Relaxed structures from a DFT study of gaseous BH2(AsH3); name: (arsine)dihydridoboron

They can include metastable forms and fragments. An ion may have rearranged or come apart. Learned potentials proposed many of the starting structures.

The neutral form of BH2(AsH3) (1 As, 1 B and 5 H atoms, doublet), relaxed in ωB97X-D3(BJ):
7
pbc="F F F"
B 0.155 -0.398 -1.214
H 0.836 -1.366 -1.341
H -0.587 0.098 -2.002
As -0.06 0.228 0.634
H -0.412 1.678 0.795
H 1.15 0.102 1.513
H -1.082 -0.343 1.613

The cation of BH2(AsH3) (1 As, 1 B and 5 H atoms, charge +1, singlet), relaxed in ωB97X-D3(BJ):
7
pbc="F F F"
B 0.064 -0.431 -1.2
H 0.805 -1.333 -1.39
H -0.659 0.096 -1.973
As -0.013 0.285 0.733
H -0.35 1.733 0.83
H 1.238 0.08 1.515
H -1.084 -0.43 1.486

The anion of BH2(AsH3) (1 As, 1 B and 5 H atoms, charge -1, singlet), relaxed in ωB97X-D3(BJ):
7
pbc="F F F"
B 0.203 0.764 -0.38
H 0.002 1.754 0.319
H -0.296 0.912 -1.492
As -0.897 -0.786 0.523
H 1.393 0.487 -0.447
H -0.389 -2.005 -0.25
H -0.016 -1.125 1.727
